Relaxed point defects in CsAuGa2S4 (P2/m)

Each is one defect in a periodic cell, named by the atoms that it adds and removes. Nearby atoms may have rearranged, and its site needn't be the most stable one. Unless it was free, the lattice is the bulk crystal's, which may come from another functional.

One Ga vacancy (Au6Cs6Ga11S24, charge -3), loosely relaxed in r2SCAN+rVV10:
47
Lattice="8.1794 6.0516 -6.4782 8.1794 -6.0516 -6.4782 -2.2569 0 -12.5547" pbc="T T T"
Cs 10.046 2.999 -22.29
S 11.124 -0.019 -20.51
S 7.407 -2.663 -20.096
Au 9.089 -1.069 -20.103
Au 15.198 0.018 -19.205
Ga 12.179 -1.565 -19.143
Ga 12.108 1.552 -19.111
Ga 5.991 -1.322 -18.98
Ga 6.054 1.722 -19.047
Ga 5.954 4.758 -19.028
S 4.755 3.153 -17.882
S 13.341 0.023 -17.848
S 7.231 0.229 -17.801
Cs 7.736 -3.035 -16.332
Cs 7.932 3.016 -15.953
S 15.095 -0.069 -14.34
S 11.196 2.988 -14.169
S 8.857 -0.087 -14.057
S 11.309 -3.057 -13.998
S 5.118 -3.017 -13.866
S 2.69 0.015 -13.789
S 5.144 2.945 -13.848
Au 13.239 0.012 -13.006
Ga 10.089 1.519 -12.872
Ga 10.103 -1.602 -12.784
Au 7.001 -0.06 -12.692
Ga 3.911 -1.583 -12.611
Ga 3.937 1.547 -12.557
Au 0.834 0.024 -12.395
S 11.354 0.006 -11.64
S 8.887 2.984 -11.649
S 8.923 -3.065 -11.533
S 2.713 -3.067 -11.416
S 5.138 -0.051 -11.332
S 2.89 3.073 -11.28
S -1.017 -0.093 -11.066
Cs 6.099 3.053 -9.429
Cs 6.296 -3.023 -9.067
S 7.056 0.22 -7.778
S 9.46 3.243 -7.708
S 0.69 0.006 -7.615
Ga 1.899 -1.593 -6.399
Ga 1.918 1.525 -6.332
Au 5.234 -0.297 -6.235
S 6.636 -2.396 -5.372
S 3.146 -0.072 -5.183
Cs 4.229 2.773 -3.504

One Ga vacancy (Au6Cs6Ga11S24, charge -2, atomic moments summing to 0.7 μB), loosely relaxed in r2SCAN+rVV10:
47
Lattice="8.1794 6.0516 -6.4782 8.1794 -6.0516 -6.4782 -2.2569 0 -12.5547" pbc="T T T"
Cs 9.946 2.934 -22.176
S 11.071 -0.082 -20.511
S 7.347 -2.705 -19.959
Au 9.047 -1.124 -20.015
Ga 12.227 -1.586 -19.175
Ga 12.103 1.534 -19.185
Ga 5.966 -1.288 -18.98
Ga 6.003 1.779 -18.973
Ga 5.921 4.812 -18.981
S 13.369 0.04 -17.916
S 10.893 2.954 -17.95
S 4.67 3.203 -17.873
S 7.062 0.228 -17.689
Cs 7.963 -3.029 -16.245
Cs 7.972 3.03 -15.972
S 15.108 0.034 -14.289
S 11.21 2.929 -14.184
S 11.363 -3.11 -13.978
S 5.075 -3.026 -13.974
S 8.904 -0.142 -14.028
S 5.187 2.912 -13.867
S 2.661 0.022 -13.763
Au 13.255 0.046 -12.956
Au 7.056 -6.045 -12.77
Ga 10.167 -1.64 -12.751
Ga 10.12 1.473 -12.848
Ga 3.909 -1.6 -12.654
Au 7.037 -0.119 -12.682
Ga 3.977 1.526 -12.563
Au 0.81 0.037 -12.359
S 11.376 -0.027 -11.588
S 8.941 2.959 -11.617
S 9.002 -3.122 -11.493
S 5.155 -0.099 -11.354
S 2.962 3.069 -11.279
S -1.042 -0.052 -11.019
Cs 6.135 3.181 -9.466
Cs 6.239 -3.03 -9.258
S 7.059 0.275 -7.825
S 0.752 -0.029 -7.62
S 9.434 3.26 -7.628
Ga 1.93 -1.654 -6.417
Au 5.197 -0.065 -6.445
Ga 1.946 1.483 -6.327
S 6.308 -2.175 -5.651
S 3.207 -0.13 -5.185
Cs 4.22 2.757 -3.413

One interstitial Ga atom (Au6Cs6Ga13S24, charge +1), relaxed in r2SCAN+rVV10:
49
Lattice="8.1794 6.0516 -6.4782 8.1794 -6.0516 -6.4782 -2.2569 0 -12.5547" pbc="T T T"
S 10.854 0.006 -20.329
S 7.306 3.105 -20.032
Ga 12.15 -1.531 -19.173
Ga 12.085 1.572 -19.096
Ga 5.92 -4.454 -18.978
Au 8.984 0.005 -18.992
Ga 5.951 1.602 -19.035
Ga 5.943 4.529 -18.949
S 4.595 -2.96 -17.951
S 13.322 -0.017 -17.88
S 4.605 3.031 -17.937
S 7.059 0.025 -17.721
Cs 8.02 2.987 -15.952
Cs 7.77 -2.911 -15.905
S 15.305 0.02 -14.256
S 8.942 -0.037 -14.185
S 11.382 2.97 -14.123
S 5.078 3.053 -13.997
S 5.035 -3.012 -13.902
S 2.56 -0.033 -13.72
Au 13.335 -0.052 -13.062
Ga 10.142 -1.644 -13.012
Ga 10.205 1.486 -12.917
Au 7.075 -0.001 -12.838
Ga 3.967 1.553 -12.785
Au 7.015 5.999 -12.73
Ga 3.905 -1.576 -12.597
Au 0.828 0.063 -12.162
S 11.433 -0.144 -11.783
S 8.989 -3.073 -11.707
S 9.025 2.922 -11.631
S 5.209 0.048 -11.485
S 2.754 2.99 -11.471
S 2.823 -3.031 -11.278
S -1.21 0.059 -11.058
Ga 2.595 0.938 -9.905
Cs 12.246 2.957 -9.759
Cs 6.162 -3.024 -9.566
Cs 6.223 3.102 -9.549
S 7.095 0.048 -7.843
S 3.047 2.849 -7.846
S 0.7 -0.108 -7.587
S 9.513 -3.027 -7.539
Au 5.144 0.009 -6.602
Ga 8.19 -1.526 -6.503
Ga 2.019 -1.654 -6.388
Ga 1.955 1.462 -6.407
S 3.276 -0.043 -5.243
Cs 4.041 2.993 -3.264

One interstitial Au atom (Au7Cs6Ga12S24, charge +1), loosely relaxed in r2SCAN+rVV10:
49
Lattice="8.1794 6.0516 -6.4782 8.1794 -6.0516 -6.4782 -2.2569 0 -12.5547" pbc="T T T"
S 10.961 0.07 -20.443
S 7.254 3.056 -19.971
Ga 12.225 -1.56 -19.293
Au 9.069 -0.017 -19.105
Ga 12.185 1.525 -19.134
Ga 5.907 -4.591 -19.014
Ga 5.958 1.505 -18.995
Ga 5.848 4.436 -18.887
S 13.489 -0.047 -18.039
S 7.17 -0.104 -17.774
S 4.61 2.885 -17.846
Cs 8.394 -3.076 -15.977
Au 4.916 -2.955 -15.884
Cs 8.061 2.949 -15.926
S 15.128 -0.09 -14.153
S 11.39 2.901 -14.103
S 5.094 2.957 -14.079
S 11.439 -2.999 -14.01
S 8.916 -0.086 -14.046
S 2.619 -0.051 -13.793
S 5.376 -2.938 -13.67
Ga 10.133 1.51 -12.857
Ga 10.154 -1.614 -12.779
Au 13.233 -0.041 -12.83
Au 7.038 -0.014 -12.72
Ga 3.949 1.58 -12.713
Ga 3.898 -1.508 -12.555
Au 0.754 -0.035 -12.424
S 8.915 3.05 -11.74
S 9.009 -3.154 -11.6
S 11.324 -0.015 -11.536
S 2.855 3.115 -11.5
S 2.834 -3.093 -11.399
S 5.15 0.065 -11.397
S -1.179 -0.002 -11.131
Cs 11.896 3.023 -9.725
Cs 6.133 -3.073 -9.591
Cs 6.115 3.026 -9.563
S 7.124 -0.016 -7.848
S 0.9 -0.021 -7.724
S 9.472 -3.154 -7.569
Ga 8.263 -1.57 -6.56
Au 5.194 -0.049 -6.567
Ga 2.053 -1.612 -6.468
Au -1.013 -0.021 -6.44
Ga 2.076 1.512 -6.396
S 6.718 -3.005 -5.551
S 3.319 -0.078 -5.229
Cs 4.058 2.984 -3.252

S in place of one Cs atom (Au6Cs5Ga12S25, charge +1), loosely relaxed in r2SCAN+rVV10:
48
Lattice="8.1794 6.0516 -6.4782 8.1794 -6.0516 -6.4782 -2.2569 0 -12.5547" pbc="T T T"
Cs 10.006 -3.029 -22.257
S 10.823 -0.02 -20.284
S 7.284 3.039 -20.036
Au 15.139 0.01 -19.17
Ga 12.072 1.629 -19.131
Ga 12.138 -1.37 -19.024
Ga 5.95 1.548 -18.999
Ga 5.941 4.513 -18.984
Au 8.953 -0.047 -18.935
S 4.598 3.022 -17.934
S 13.305 0.13 -17.779
S 7.022 -0.046 -17.669
S 9.773 -3.021 -16.157
Cs 7.889 3.023 -16.006
S 11.013 -3.031 -14.451
S 15.278 -0.036 -14.316
S 11.182 3.014 -14.302
S 8.748 0.037 -14.108
S 5.087 -3.012 -13.921
S 2.627 0.024 -13.789
S 5.039 3.026 -13.585
Au 13.287 -0.079 -13.151
Ga 10.128 1.566 -12.953
Ga 9.944 -1.498 -12.934
Au 6.948 -0.02 -12.679
Ga 3.884 -1.62 -12.64
Ga 3.948 1.379 -12.54
Au 0.761 0.053 -12.434
S 11.398 -0.071 -11.845
S 9.031 -3.038 -11.606
S 9.115 3.016 -11.557
S 2.65 -3.031 -11.429
S 5.111 -0.115 -11.288
S -1.176 0.058 -11.172
S 2.955 3.034 -11.183
Cs 6.33 3.031 -9.586
Cs 6.081 -3.022 -9.429
S 7.106 0.041 -7.847
S 9.492 -3.025 -7.576
S 0.585 -0.062 -7.638
Au 5.118 0.074 -6.677
Ga 8.168 -4.479 -6.472
Ga 1.957 -1.588 -6.472
Ga 8.173 -1.566 -6.475
Ga 1.767 1.477 -6.459
S 6.7 -3.019 -5.599
S 3.228 0.058 -5.372
Cs 4.104 -3.026 -3.26

S in place of one Cs atom (Au6Cs5Ga12S25, charge -1), loosely relaxed in r2SCAN+rVV10:
48
Lattice="8.1794 6.0516 -6.4782 8.1794 -6.0516 -6.4782 -2.2569 0 -12.5547" pbc="T T T"
S 11.043 0.031 -20.62
Au 9.08 0.015 -19.378
Ga 12.006 -1.557 -19.199
Ga 12.079 1.569 -19.181
Au 14.964 -0.113 -19.001
S 10.518 -2.983 -18.34
S 10.651 3.007 -18.192
S 7.235 -0.023 -17.996
S 4.675 -2.982 -17.918
S 4.774 2.97 -17.804
S 13.023 -0.019 -17.744
Cs 7.938 2.936 -15.977
Cs 1.87 -2.966 -15.779
S 11.773 -2.152 -14.094
S 15.056 -0.008 -14.15
S 11.168 2.987 -14.132
S 2.776 -0.018 -14.044
S 8.681 0.083 -13.848
S 5.306 -2.999 -13.636
S 5.269 2.996 -13.615
Ga 10.084 -1.424 -12.803
Au 0.842 -0.009 -12.759
Au 13.193 0.047 -12.781
Ga 3.875 -1.566 -12.667
Ga 3.796 1.571 -12.661
Ga 10.051 1.603 -12.741
Au 6.831 0.046 -12.479
S 9.072 -3.086 -11.742
S 11.291 0.092 -11.465
S -1.017 0.017 -11.391
S 9.062 3.074 -11.372
S 4.859 0.016 -11.254
Cs 6.034 -3.053 -9.653
Cs 6.088 2.992 -9.72
S 2.652 2.237 -8.505
S 9.257 -3.074 -7.897
S 6.991 0.011 -7.839
S 9.321 3.078 -7.793
S 0.383 -0.227 -7.488
Ga 8.197 -1.58 -6.585
Au 5.053 0.037 -6.6
Ga 1.758 1.428 -6.636
Ga 8.208 1.555 -6.572
Ga 8.166 -4.476 -6.504
Ga 8.16 4.495 -6.485
Ga 1.872 -1.592 -6.352
S 3.149 0.055 -5.317
Cs 4.058 2.992 -3.289

S in place of one Ga atom (Au6Cs6Ga11S25, charge +1), loosely relaxed in r2SCAN+rVV10:
48
Lattice="8.1794 6.0516 -6.4782 8.1794 -6.0516 -6.4782 -2.2569 0 -12.5547" pbc="T T T"
S 10.767 -0.159 -20.378
S 7.756 -2.592 -19.585
Ga 12.068 1.456 -19.296
Ga 12.099 -1.673 -19.169
Ga 6.022 -1.279 -18.966
Au 8.966 0.017 -18.944
Ga 5.988 1.812 -18.871
S 10.847 2.935 -18.099
S 13.325 -0.043 -18.041
S 7.092 0.193 -17.557
S 4.91 3.297 -17.579
Cs 8.17 -3.027 -15.784
Cs 8.147 3.041 -15.757
S 14.707 -0.149 -14.316
S 5.027 -3.143 -14.125
S 2.774 -0.046 -14.056
S 9.003 -0.104 -13.989
S 11.43 2.915 -13.878
S 5.141 2.952 -13.931
S 11.43 -3.067 -13.804
Au 0.811 0.106 -12.882
Ga 3.913 -1.671 -12.819
Au 7.057 -0.136 -12.767
Au 7.069 6.001 -12.825
Au 13.05 -0.077 -12.748
Ga 3.983 1.465 -12.717
Ga 10.126 1.488 -12.697
Ga 10.133 -1.638 -12.625
S -1.155 0.449 -11.769
S 8.865 3.011 -11.621
S 5.131 -0.166 -11.516
S 8.936 -3.157 -11.444
S 2.816 2.887 -11.411
S 11.222 -0.045 -11.322
Cs 5.867 -3.138 -9.697
Cs 5.979 2.945 -9.663
Cs 12.196 2.923 -9.714
S 9.348 3.221 -7.668
S 0.85 -0.034 -7.56
S 7.055 0.212 -7.615
S 8.522 -4.186 -7.092
Ga 7.933 4.661 -6.642
Ga 2.005 -1.633 -6.293
Au 5.171 0.022 -6.295
S 6.977 -3.175 -6.174
Ga 2.003 1.488 -6.215
S 3.245 -0.105 -5.025
Cs 4.174 2.946 -3.332

S in place of one Au atom (Au5Cs6Ga12S25, charge +1), loosely relaxed in r2SCAN+rVV10:
48
Lattice="8.1794 6.0516 -6.4782 8.1794 -6.0516 -6.4782 -2.2569 0 -12.5547" pbc="T T T"
S 10.852 0.002 -20.431
Ga 12.05 -1.534 -19.168
Ga 12.047 1.546 -19.164
Au 9.003 -0.011 -19.067
Ga 5.939 -1.61 -18.899
Ga 5.935 1.531 -18.91
S 13.333 0.005 -17.976
S 10.853 -2.954 -17.85
S 10.849 2.965 -17.849
S 7.167 -0.031 -17.691
S 5.079 -3.285 -17.627
S 5.073 3.204 -17.634
Cs 8.055 -3.026 -15.691
Cs 8.051 2.966 -15.698
S 9.009 -0.028 -14.069
S 15.171 -0.037 -14.139
S 0.547 -0.032 -13.984
S 4.99 -2.996 -13.932
S 4.982 3.007 -13.948
S 2.592 -0.002 -13.809
S 11.493 3.052 -13.753
Au 7.034 -0.008 -12.854
Ga 10.155 -1.586 -12.757
Au 13.275 -0.039 -12.813
Ga 10.158 1.534 -12.762
Au 7.047 6.042 -12.809
Ga 3.837 -1.647 -12.59
Ga 3.836 1.66 -12.597
S -0.387 -0.04 -12.108
S 8.754 -3.009 -11.725
S 8.75 2.948 -11.726
S 5.104 0.009 -11.583
S 11.359 -0.025 -11.507
Cs 12.343 2.949 -9.853
Cs 5.989 -2.988 -9.552
Cs 5.981 2.963 -9.553
S 9.258 -2.85 -7.921
S 9.252 2.775 -7.931
S 0.811 -0.029 -7.584
S 6.781 -0.046 -7.358
S 3.315 2.952 -7.274
Ga 8.345 -4.466 -6.681
Ga 8.337 4.387 -6.687
Ga 1.903 -1.588 -6.227
Ga 1.91 1.531 -6.231
Au 4.934 -0.041 -6.013
S 2.95 -0.028 -4.832
Cs 4.161 3.053 -3.372

S in place of one Au atom (Au5Cs6Ga12S25, charge -1), loosely relaxed in r2SCAN+rVV10:
48
Lattice="8.1794 6.0516 -6.4782 8.1794 -6.0516 -6.4782 -2.2569 0 -12.5547" pbc="T T T"
S 10.915 -0.062 -20.401
S 7.183 -3.121 -19.928
Ga 12.137 1.531 -19.179
Ga 12.13 -1.621 -19.15
Au 8.997 -0.029 -19.119
Au 15.195 0.004 -19.14
Ga 5.738 -4.458 -18.776
S 7.065 0.022 -17.85
S 13.277 -0.033 -17.854
S 4.881 3.105 -17.932
S 6.54 -5.621 -17.008
Cs 8.193 -2.82 -15.993
Cs 8.02 2.962 -15.893
Cs 1.921 2.941 -15.757
Cs 1.861 -3.001 -15.672
S 15.355 -0.017 -14.194
S 11.308 3.092 -14.19
S 2.946 -0.042 -14.13
S 9.03 -0.016 -14.074
S 11.378 -3.057 -14.035
S 5.267 -3.141 -13.897
S 5.229 3.045 -13.88
Au 13.399 -0.071 -12.97
Ga 10.252 1.588 -12.894
Ga 3.998 -1.573 -12.841
Ga 10.251 -1.548 -12.801
Au 7.12 -0.033 -12.783
Ga 3.99 1.462 -12.817
S -0.278 -0.575 -11.758
S 11.51 0.047 -11.658
S 8.99 2.992 -11.673
S 2.703 -3.011 -11.631
S 9.083 -2.962 -11.485
S 5.215 -0.064 -11.494
S 2.77 2.9 -11.54
Cs 6.035 2.974 -9.682
Cs 6.099 -3.092 -9.588
S 9.26 2.765 -8.103
S 6.903 -0.035 -7.834
S 0.704 0.059 -7.53
Ga 8.479 4.369 -6.717
Ga 8.125 1.528 -6.617
Ga 8.097 -1.56 -6.512
Au 5.043 -0.027 -6.463
Ga 1.96 -1.548 -6.392
Ga 1.974 1.578 -6.296
S 6.576 -2.859 -5.505
S 3.182 -0.024 -5.104

Cs in place of one S atom (Au6Cs7Ga12S23, charge +1), loosely relaxed in r2SCAN+rVV10:
48
Lattice="8.1794 6.0516 -6.4782 8.1794 -6.0516 -6.4782 -2.2569 0 -12.5547" pbc="T T T"
Cs 13.41 -0.008 -22.435
S 10.763 -0.001 -20.255
Ga 12.058 -1.58 -19.098
Ga 12.051 1.59 -19.104
Ga 6.021 -1.603 -19.04
Ga 6.03 1.591 -19.037
Au 8.943 -0.006 -18.88
S 13.387 0.01 -18.005
S 5.172 -3.359 -17.891
S 5.2 3.342 -17.868
S 7.028 -0.007 -17.635
Cs 8.122 -2.899 -15.791
Cs 8.118 2.89 -15.781
S 15.258 -0.017 -14.439
S 9.181 -0.007 -14.184
S 4.934 -3.035 -14.032
S 4.928 3.044 -14.036
S 2.435 0.004 -13.718
Au 13.407 -0.018 -13.059
Au 7.18 -0.003 -13.002
Ga 10.313 -1.565 -12.87
Ga 10.319 1.558 -12.878
Au 0.146 0 -12.788
Ga 3.84 -1.548 -12.706
Ga 3.838 1.557 -12.706
S 8.858 -2.957 -11.856
S 8.863 2.945 -11.857
S 5.271 0.005 -11.713
S 11.559 -0.001 -11.648
S 2.81 -2.99 -11.311
S 2.828 3 -11.297
Cs 6.125 -2.937 -9.645
Cs 6.13 2.921 -9.643
S 9.431 -2.789 -8.029
S 9.433 2.778 -8.032
S 0.808 -0.004 -7.701
S 6.888 -0.003 -7.5
S 3.416 -2.943 -7.409
S 3.42 2.944 -7.405
Ga 8.581 -4.576 -6.902
Ga 8.587 4.56 -6.896
Ga 1.968 -1.564 -6.379
Au -1.087 0.008 -6.369
Ga 1.969 1.561 -6.383
Au 5.021 -0.002 -6.172
S 3.017 -0.001 -5.003
Cs 4.209 -2.934 -3.473
Cs 4.204 2.933 -3.481

Cs in place of one S atom (Au6Cs7Ga12S23, charge -1), loosely relaxed in r2SCAN+rVV10:
48
Lattice="8.1794 6.0516 -6.4782 8.1794 -6.0516 -6.4782 -2.2569 0 -12.5547" pbc="T T T"
Cs 13.527 -0.009 -22.611
S 10.844 0.005 -20.283
Ga 6.618 4.348 -19.155
Ga 6.632 -4.358 -19.144
Ga 12.121 -1.58 -19.119
Ga 12.126 1.59 -19.121
Au 8.936 0.002 -19.001
S 13.464 0.004 -18.034
S 4.903 -3.157 -17.872
S 4.904 3.142 -17.886
S 6.996 0.001 -17.761
Cs 8.061 -2.864 -15.97
Cs 8.076 2.868 -15.985
S 9.14 0.001 -14.228
S 15.558 -0.005 -14.171
S 4.958 -2.984 -14.014
S 4.953 2.999 -14.016
S 2.387 -0.002 -13.386
Au 13.536 -0.003 -13.051
Au 7.191 0.004 -12.957
Ga 10.29 -1.557 -12.921
Ga 10.293 1.562 -12.925
Ga 3.893 -1.539 -12.584
Ga 3.885 1.549 -12.593
Au 0.186 -0.02 -12.249
S 8.806 -2.911 -11.881
S 8.805 2.91 -11.882
S 11.582 0.003 -11.758
S 5.346 0.012 -11.582
S 2.946 -3.077 -11.209
S 2.931 3.083 -11.217
Cs 6.181 -3.181 -9.465
Cs 6.169 3.183 -9.469
S 9.285 -2.541 -8.072
S 9.28 2.544 -8.084
S 0.813 0 -7.796
S 6.596 -0.011 -7.537
S 3.341 -2.9 -7.448
S 3.338 2.91 -7.45
Ga 8.05 -1.534 -6.525
Au -1.069 0.003 -6.461
Ga 8.052 1.52 -6.542
Ga 1.876 -1.566 -6.391
Ga 1.878 1.569 -6.395
Au 4.801 0.004 -6.119
S 2.806 0.004 -4.931
Cs 4.092 -2.897 -3.308
Cs 4.075 2.898 -3.301

Ga in place of one S atom (Au6Cs6Ga13S23, charge +1), relaxed in r2SCAN+rVV10:
48
Lattice="8.1794 6.0516 -6.4782 8.1794 -6.0516 -6.4782 -2.2569 0 -12.5547" pbc="T T T"
S 10.817 -0.084 -20.138
S 7.34 -3.017 -20.047
S 7.306 3.027 -20.037
Ga 12.039 1.604 -19.097
Ga 5.939 1.561 -19.018
Ga 5.948 4.5 -19.017
Au 8.915 -0.026 -18.849
Ga 11.959 -1.36 -18.554
S 13.475 0.261 -17.835
S 6.952 -0.015 -17.63
Cs 7.596 -3.019 -15.853
Cs 7.798 3.029 -15.883
Cs 1.917 3.023 -15.726
S 11.226 -3.03 -14.627
S 15.382 -0.02 -14.389
S 8.891 0.084 -14.275
S 11.378 3.038 -14.303
S 4.876 -3.031 -14.034
S 2.646 0.08 -13.66
Ga 10.15 -1.501 -13.19
Au 13.389 -0.044 -13.231
S 4.922 3.03 -13.118
Ga 10.253 1.573 -13.04
Au 7.053 -6.014 -12.825
Au 7.072 -0.038 -12.849
Ga 3.87 -1.604 -12.62
Au 0.745 0.031 -12.369
Ga 3.794 1.356 -12.075
S 9.048 -3.021 -11.982
S 11.49 -0.089 -11.946
S 9.139 3.014 -11.709
S 2.683 -3.021 -11.359
S 5.321 -0.255 -11.374
S -1.219 0.027 -11.152
Ga 2.887 3.018 -10.494
Cs 12.234 3.027 -9.761
Cs 6.507 3.031 -9.642
Cs 6.264 -3.023 -9.515
S 7.184 0.024 -7.9
S 0.691 -0.092 -7.775
Au 5.196 0.048 -6.733
Ga 1.961 1.5 -6.707
Ga 8.2 -4.489 -6.509
Ga 2.06 -1.574 -6.544
Ga 8.192 -1.555 -6.504
S 6.79 -3.027 -5.54
S 3.294 0.095 -5.452
S 6.832 3.033 -5.429

Ga in place of one S atom (Au6Cs6Ga13S23, charge -1), relaxed in r2SCAN+rVV10:
48
Lattice="8.1794 6.0516 -6.4782 8.1794 -6.0516 -6.4782 -2.2569 0 -12.5547" pbc="T T T"
Cs 9.892 -3.096 -22.075
Cs 9.89 3.099 -22.081
S 10.961 -0.002 -20.403
Ga 12.207 -1.563 -19.179
Au 9.007 -0.004 -19.163
Au 15.224 -0.001 -19.222
Ga 12.21 1.558 -19.179
Ga 5.836 -4.366 -18.645
Ga 5.826 4.354 -18.631
S 7.06 -0.003 -17.914
S 13.354 -0.003 -17.867
Cs 8.127 -2.856 -16.108
Cs 8.131 2.842 -16.109
S 11.248 -3.009 -14.152
S 3.067 -0.007 -14.075
S 8.968 -0.003 -14.106
S 11.248 3.013 -14.149
S 5.342 -3.104 -13.888
S 15.196 -0.007 -13.942
S 5.331 3.103 -13.902
Ga 4.146 -1.559 -12.754
Ga 10.143 -1.568 -12.823
Ga 4.144 1.555 -12.76
Ga 10.142 1.569 -12.826
Au 7.117 -0.002 -12.747
Au 13.247 0 -12.743
Au 1.301 0 -12.349
S 2.825 -2.98 -11.579
S 8.953 -3.037 -11.599
S 2.82 2.971 -11.583
S 8.952 3.036 -11.596
S 11.29 0.003 -11.532
S 5.255 0.003 -11.403
Ga -0.833 -0.004 -11.329
Cs 6.086 -3.175 -9.457
Cs 6.086 3.165 -9.452
S 6.873 -0.009 -7.942
S 0.682 -0.002 -7.676
S 9.237 -3.025 -7.643
S 9.244 3.023 -7.632
Ga 8.013 -1.52 -6.579
Au 4.975 -0.003 -6.612
Ga 8.016 1.509 -6.588
Ga 1.906 -1.568 -6.422
Ga 1.908 1.57 -6.427
S 6.625 2.75 -5.36
S 6.645 -2.766 -5.333
S 3.137 0.003 -5.219

Ga in place of one S atom (Au6Cs6Ga13S23, charge +2, atomic moments summing to 0.6 μB), loosely relaxed in r2SCAN+rVV10:
48
Lattice="8.1794 6.0516 -6.4782 8.1794 -6.0516 -6.4782 -2.2569 0 -12.5547" pbc="T T T"
S 10.792 -0.106 -20.133
S 7.382 3.024 -19.963
S 7.416 -3.017 -19.933
Ga 5.967 -4.499 -19.03
Ga 5.959 -1.549 -19.022
Ga 5.977 1.556 -18.989
Ga 11.965 1.608 -19.037
Ga 5.984 4.5 -18.992
Ga 12.131 -1.371 -18.786
Au 8.943 -0.09 -18.764
S 13.419 0.23 -17.781
S 10.802 3.035 -17.783
S 6.967 -0.02 -17.572
Cs 7.828 3.027 -15.919
Cs 7.524 -3.026 -15.798
S 11.179 -3.036 -14.706
S 15.431 -0.019 -14.375
S 11.341 3.032 -14.332
S 8.819 0.075 -14.248
S 4.814 -3.027 -13.961
S 2.622 0.114 -13.656
Au 13.409 -0.055 -13.264
Ga 10.116 -1.502 -13.22
S 5.14 3.035 -13.22
Ga 10.224 1.574 -13.06
Au 7.011 -6.015 -12.773
Au 7.026 -0.041 -12.79
Ga 3.797 -1.599 -12.561
Au 0.772 0.099 -12.291
Ga 3.963 1.38 -12.309
S 9.035 -3.022 -11.992
S 11.486 -0.1 -12.015
S 9.133 3.014 -11.715
S 5.258 -0.217 -11.315
S -1.205 0.027 -11.099
Ga 2.897 3.034 -10.558
Cs 12.211 -3.022 -9.813
Cs 12.21 3.024 -9.825
Cs 6.553 3.027 -9.555
Cs 6.249 -3.022 -9.46
S 7.233 0.02 -7.883
S 0.624 -0.088 -7.752
Au 5.217 0.056 -6.762
Ga 1.924 1.495 -6.734
Ga 2.038 -1.58 -6.567
S 6.784 -3.03 -5.561
S 3.291 0.1 -5.518
S 6.849 3.032 -5.436

Ga in place of one S atom (Au6Cs6Ga13S23, charge -2, atomic moments summing to 0.5 μB), relaxed in r2SCAN+rVV10:
48
Lattice="8.1794 6.0516 -6.4782 8.1794 -6.0516 -6.4782 -2.2569 0 -12.5547" pbc="T T T"
S 10.967 -0.002 -20.423
Ga 12.199 -1.572 -19.192
Au 9.018 0.001 -19.171
Ga 12.211 1.554 -19.188
Ga 5.979 -4.449 -18.754
Ga 5.971 4.456 -18.746
S 7.067 0.008 -17.926
S 13.371 -0.014 -17.899
Cs 8.078 -2.884 -16.1
Cs 8.088 2.888 -16.096
Cs 1.806 -2.981 -15.688
Cs 1.807 2.965 -15.68
S 11.237 -2.999 -14.116
S 2.968 -0.023 -14.062
S 15.153 0.003 -14.06
S 11.253 2.997 -14.099
S 8.911 -0.002 -14.047
S 5.278 -3.057 -13.902
S 5.252 3.034 -13.915
Ga 10.111 -1.571 -12.792
Au 13.227 0.001 -12.825
Ga 10.114 1.565 -12.791
Ga 4.041 -1.554 -12.732
Au 7.047 0.001 -12.7
Ga 4.019 1.533 -12.735
Au 1.197 0.007 -12.266
S 8.94 -3.054 -11.568
S 2.78 3.018 -11.559
S 8.944 3.045 -11.561
S 2.808 -3.035 -11.542
S 11.301 -0.004 -11.539
S 5.163 0.001 -11.38
Ga -0.867 0.005 -11.015
Cs 6.082 -3.172 -9.41
Cs 6.079 3.169 -9.402
S 6.893 -0.004 -7.949
S 9.314 -2.978 -7.728
S 9.321 2.993 -7.72
S 0.747 -0.011 -7.632
Ga 8.062 -1.536 -6.62
Au 5.021 0.002 -6.576
Ga 8.064 1.541 -6.631
Ga 1.937 -1.566 -6.366
Ga 1.931 1.561 -6.378
Au -1.114 -0.009 -6.281
S 6.677 2.828 -5.475
S 6.701 -2.824 -5.438
S 3.19 0.005 -5.168

Ga in place of one Au atom (Au5Cs6Ga13S24, charge +2), loosely relaxed in r2SCAN+rVV10:
48
Lattice="8.1794 6.0516 -6.4782 8.1794 -6.0516 -6.4782 -2.2569 0 -12.5547" pbc="T T T"
S 10.757 0.021 -20.595
S 7.45 3.219 -20.241
Ga 11.828 1.566 -19.276
Ga 6.345 -4.476 -19.176
Ga 11.825 -1.564 -19.189
Au 9.018 0.013 -19.096
Au 14.983 0.057 -19.111
Ga 6.212 -1.556 -19.01
Ga 5.965 4.586 -19.019
Ga 6.213 1.577 -18.917
S 10.617 -2.956 -17.867
S 12.982 0.073 -17.934
S 4.893 3.048 -17.867
S 5.149 -3.15 -17.808
S 7.277 0.028 -17.6
Cs 7.969 -3.034 -15.64
Cs 7.763 3.057 -15.463
S 15.371 0.069 -14.252
S 11.31 -3.004 -14.091
S 11.262 3.059 -14.145
S 8.815 0.034 -13.929
S 4.732 2.91 -13.912
S 4.986 -3.024 -13.84
S 2.319 -0.161 -13.806
Au 13.418 0.088 -13.008
Ga 10.154 -1.54 -12.827
Ga 10.155 1.596 -12.826
Ga 3.914 -1.475 -12.704
Au 6.896 0.086 -12.656
Ga 0.846 -1.534 -12.627
Ga 3.533 1.565 -12.566
S 11.501 0.031 -11.733
S 8.989 -2.998 -11.566
S 2.417 -2.832 -11.485
S -0.615 -0.137 -11.457
S 9.051 3.05 -11.495
S 4.945 0.073 -11.407
Cs 5.978 3.115 -9.67
Cs 6.149 -2.93 -9.504
S 9.661 -2.929 -7.814
S 7.312 0.085 -7.702
S 0.581 0.018 -7.385
Au 5.315 0.07 -6.518
Ga 1.974 -1.541 -6.339
Ga 1.969 1.591 -6.346
S 3.357 0.028 -5.293
Cs 4.371 -3.009 -3.71
Cs 4.155 3.019 -3.524
